Relaxed surfaces of CuGaMn2 (P4/mmm)

Miller indices refer to the conventional cell with roughly a = 3.9 Å, c = 3.6 Å. A slab's termination, or an adsorbate's site, needn't be the most stable one. Unless it was free, the lattice is the bulk crystal's, which may come from another functional.

A (111) slab (20 Cu, 20 Ga and 40 Mn atoms), relaxed in r2SCAN:
80
Lattice="10.5836 0 0 4.731 9.4673 0 0 0 23.0336" pbc="T T F"
Ga 1.522 0.941 6.962
Ga 9.179 5.674 6.962
Mn 9.455 0.928 7.079
Mn 4.141 0.955 7.118
Ga 6.867 0.974 7.09
Mn 2.706 3.278 7.118
Mn 7.983 3.309 7.079
Ga 3.941 5.708 7.09
Mn 6.529 5.661 7.079
Mn 11.799 5.689 7.118
Mn 5.056 8.043 7.079
Mn 10.363 8.011 7.118
Cu 10.616 3.291 7.182
Cu 7.69 8.025 7.182
Cu 5.343 3.303 7.294
Cu 13.001 8.037 7.294
Cu 2.942 1.819 9.347
Cu 8.24 1.823 9.321
Mn 10.892 1.798 9.292
Ga 6.766 4.182 9.327
Mn 9.403 4.206 9.292
Ga 12.063 4.186 9.332
Mn 7.966 6.531 9.292
Cu 5.314 6.556 9.321
Cu 10.6 6.553 9.347
Mn 6.477 8.94 9.292
Ga 9.137 8.92 9.332
Ga 14.423 8.916 9.327
Mn 5.591 1.802 9.359
Mn 4.111 4.196 9.359
Mn 13.248 6.535 9.359
Mn 11.768 8.929 9.359
Cu 0.561 0.347 11.517
Mn 3.204 0.346 11.531
Cu 5.853 0.347 11.517
Mn 8.501 0.347 11.502
Mn 1.742 2.711 11.531
Ga 4.389 2.713 11.517
Mn 7.037 2.716 11.502
Ga 9.681 2.713 11.517
Cu 2.926 5.08 11.517
Mn 5.575 5.081 11.502
Cu 8.218 5.08 11.517
Mn 10.861 5.08 11.531
Mn 4.111 7.449 11.502
Ga 6.755 7.447 11.517
Mn 9.399 7.445 11.531
Ga 12.047 7.447 11.517
Ga 2.013 1.245 13.707
Mn 4.668 1.231 13.674
Ga 7.299 1.241 13.702
Mn 9.959 1.221 13.741
Mn 3.188 3.625 13.674
Cu 5.836 3.608 13.686
Mn 8.47 3.629 13.741
Cu 11.122 3.604 13.712
Ga 4.373 5.975 13.702
Mn 7.033 5.955 13.741
Ga 9.67 5.978 13.707
Mn 12.325 5.965 13.674
Cu 8.196 8.338 13.712
Cu 13.494 8.342 13.686
Mn 5.544 8.363 13.741
Mn 10.845 8.359 13.674
Cu 3.436 2.124 15.74
Cu 11.093 6.857 15.74
Mn 6.073 2.149 15.915
Cu 8.746 2.136 15.852
Mn 4.637 4.472 15.915
Ga 12.495 4.453 15.943
Cu 5.82 6.869 15.852
Mn 13.73 6.883 15.915
Ga 9.569 9.187 15.943
Mn 12.295 9.205 15.915
Mn 11.38 2.117 15.955
Mn 9.907 4.499 15.955
Mn 8.453 6.851 15.955
Mn 6.981 9.233 15.955
Ga 7.257 4.486 16.072
Ga 14.915 9.22 16.072

A (100) slab (8 Cu, 8 Ga and 16 Mn atoms), relaxed in r2SCAN with the first 16 atoms held:
32
Lattice="3.5381 0 0 0 7.8703 0 0 0 28.0573" pbc="T T F"
Ga 0 1.968 11.075
Mn 1.769 3.94 11.075
Ga 0 5.903 11.075
Mn 1.769 7.866 11.075
Cu 0 0 13.043
Mn 1.769 1.968 13.047
Cu 0 3.935 13.043
Mn 1.769 5.903 13.038
Mn 1.769 0.004 15.01
Ga 0 1.968 15.01
Mn 1.769 3.931 15.01
Ga 0 5.903 15.01
Cu 0 0 16.978
Mn 1.769 1.968 16.973
Cu 0 3.935 16.978
Mn 1.769 5.903 16.982
Ga 0 1.968 7.062
Mn 1.769 3.953 7.093
Mn 1.769 7.853 7.093
Ga 0 5.903 7.273
Cu 0 0.005 9.099
Mn 1.769 1.968 9.062
Cu 0 3.93 9.099
Mn 1.769 5.903 9.164
Ga 0 1.968 18.944
Mn 1.769 3.946 18.932
Mn 1.769 7.859 18.932
Ga 0 5.903 18.987
Cu 0 0 20.743
Cu 0 3.935 20.743
Mn 1.769 1.968 21.052
Mn 1.769 5.903 21.091

A (001) slab (12 Cu, 12 Ga and 24 Mn atoms), relaxed in r2SCAN with the first 16 atoms held:
48
Lattice="7.8703 0 0 0 7.8703 0 0 0 23.1251" pbc="T T F"
Cu 0 0 10.678
Cu 3.935 0 10.678
Ga 1.968 1.968 10.678
Ga 5.903 1.968 10.678
Cu 0 3.935 10.678
Cu 3.935 3.935 10.678
Ga 1.968 5.903 10.678
Ga 5.903 5.903 10.678
Mn 1.968 0.004 12.447
Mn 0.004 1.968 12.447
Mn 3.931 1.968 12.447
Mn 1.968 3.931 12.447
Mn 5.903 3.94 12.447
Mn 3.94 5.903 12.447
Mn 7.866 5.903 12.447
Mn 5.903 7.866 12.447
Ga 1.968 1.968 7.132
Ga 5.903 5.903 7.132
Ga 5.903 1.968 7.183
Ga 1.968 5.903 7.183
Cu 0 0 7.292
Cu 3.935 0 7.292
Cu 0 3.935 7.292
Cu 3.935 3.935 7.292
Mn 1.968 0.013 8.921
Mn 0.013 1.968 8.921
Mn 3.922 1.968 8.921
Mn 1.968 3.922 8.921
Mn 5.903 3.948 8.921
Mn 3.948 5.903 8.921
Mn 7.857 5.903 8.921
Mn 5.903 7.857 8.921
Cu 0 0 14.21
Cu 3.935 0 14.21
Ga 1.968 1.968 14.179
Ga 5.903 1.968 14.237
Cu 0 3.935 14.21
Cu 3.935 3.935 14.21
Ga 1.968 5.903 14.237
Ga 5.903 5.903 14.179
Mn 1.968 0.053 15.964
Mn 0.053 1.968 15.964
Mn 3.882 1.968 15.964
Mn 1.968 3.882 15.964
Mn 5.903 3.988 15.964
Mn 3.988 5.903 15.964
Mn 7.817 5.903 15.964
Mn 5.903 7.817 15.964

A (212) slab (20 Cu, 20 Ga and 40 Mn atoms, net moment 0.7 μB), relaxed in r2SCAN with the first 32 atoms held:
80
Lattice="8.6289 0 0 -2.9013 10.1781 0 0 0 26.1367" pbc="T T F"
Mn 4.998 0.55 10.883
Cu 4.277 3.096 10.884
Mn 3.556 5.641 10.886
Cu 2.826 8.185 10.884
Ga 2.482 1.063 11.508
Mn 1.757 3.604 11.511
Ga 1.032 6.152 11.508
Mn 0.306 8.7 11.505
Mn -0.034 1.576 12.133
Cu -0.763 4.119 12.132
Mn -1.492 6.662 12.131
Cu -2.214 9.208 12.132
Ga 6.071 2.086 12.756
Mn 5.346 4.634 12.753
Ga 4.621 7.175 12.756
Mn 3.895 9.716 12.759
Cu 4.277 0.053 13.38
Mn 3.548 2.596 13.378
Cu 2.826 5.142 13.38
Mn 2.105 7.688 13.381
Mn 1.757 0.568 14.001
Ga 1.032 3.109 14.003
Mn 0.306 5.65 14.006
Ga -0.419 8.198 14.003
Cu 7.866 1.076 14.627
Mn 7.145 3.622 14.629
Cu 6.415 6.165 14.627
Mn 5.686 8.709 14.626
Mn 3.895 6.68 15.248
Mn 5.346 1.584 15.254
Ga 4.621 4.132 15.251
Ga 3.17 9.221 15.251
Mn 1.354 2.547 7.186
Mn -0.057 7.625 7.186
Cu 0.533 5.047 7.339
Cu 2.093 0.003 7.382
Ga 7.435 3.02 7.581
Mn 8.251 0.534 7.726
Mn 6.732 5.596 7.687
Ga 6.055 8.079 7.679
Mn 4.996 3.617 8.339
Cu 5.751 1.091 8.439
Mn 3.55 8.666 8.379
Cu 4.313 6.169 8.509
Ga 2.539 4.21 8.836
Ga 1.098 9.312 8.826
Mn 3.192 1.643 9.049
Mn 1.751 6.709 8.958
Cu 0.673 2.048 9.677
Mn -0.063 4.563 9.658
Cu -0.788 7.12 9.666
Mn -1.462 9.662 9.69
Mn 6.799 2.61 10.236
Ga 7.542 0.043 10.263
Ga 6.065 5.134 10.268
Mn 5.35 7.687 10.299
Cu 2.818 2.125 15.865
Mn 2.097 4.665 15.856
Cu 1.396 7.222 15.863
Mn 0.667 9.769 15.892
Mn 0.28 2.619 16.42
Ga 0.988 0.085 16.478
Ga -0.457 5.182 16.487
Mn -1.142 7.715 16.472
Mn 7.084 0.624 17.137
Cu 6.356 3.121 17.183
Mn 5.667 5.706 17.162
Cu 4.954 8.22 17.159
Mn 3.88 3.676 17.835
Ga 3.1 6.26 17.827
Ga 4.581 1.149 17.862
Mn 2.493 8.785 17.857
Cu 1.269 4.179 18.224
Cu -0.102 9.277 18.3
Mn 2.078 1.671 18.376
Mn 0.637 6.731 18.384
Ga -0.444 2.288 18.91
Mn -1.28 4.739 19.03
Ga -1.859 7.333 19.014
Mn -2.692 9.786 18.998
